Relaxed crystal structures

BaPbO3 (Pnma), relaxed in r2SCAN+rVV10:
{"group": "Pnma", "cell": {"a": 13.021, "b": 3.482, "c": 7.59}, "sites": [["Ba", "4c", 0.1341, 0.25, 0.1129], ["Pb", "4c", 0.4088, 0.25, 0.1237], ["O", "4c", 0.1957, 0.25, 0.5942], ["O", "4c", 0.4242, 0.25, 0.3896], ["O", "4c", 0.4607, 0.25, 0.861]]}

SrPbO3 (Pnma), relaxed in r2SCAN+rVV10:
{"group": "Pnma", "cell": {"a": 12.489, "b": 3.392, "c": 7.408}, "sites": [["Sr", "4c", 0.1276, 0.25, 0.1104], ["Pb", "4c", 0.4034, 0.25, 0.1269], ["O", "4c", 0.2082, 0.25, 0.6042], ["O", "4c", 0.4248, 0.25, 0.3972], ["O", "4c", 0.4556, 0.25, 0.8568]]}

BaSiO3 (P4mm), relaxed in r2SCAN+rVV10:
{"group": "P4mm", "cell": {"a": 3.524, "c": 4.987}, "sites": [["Ba", "1a", 0, 0, 0], ["Si", "1b", 0.5, 0.5, 0.5039], ["O", "1b", 0.5, 0.5, 0.8312], ["O", "2c", 0.5, 0, 0.4196]]}

SrPbO3 (Imma), relaxed in r2SCAN+rVV10:
{"group": "Imma", "cell": {"a": 5.898, "b": 8.338, "c": 5.967}, "sites": [["Sr", "4e", 0, 0.25, 0.4838], ["Pb", "4a", 0, 0, 0], ["O", "4e", 0, 0.25, 0.8985], ["O", "8g", 0.25, 0.0594, 0.25]]}
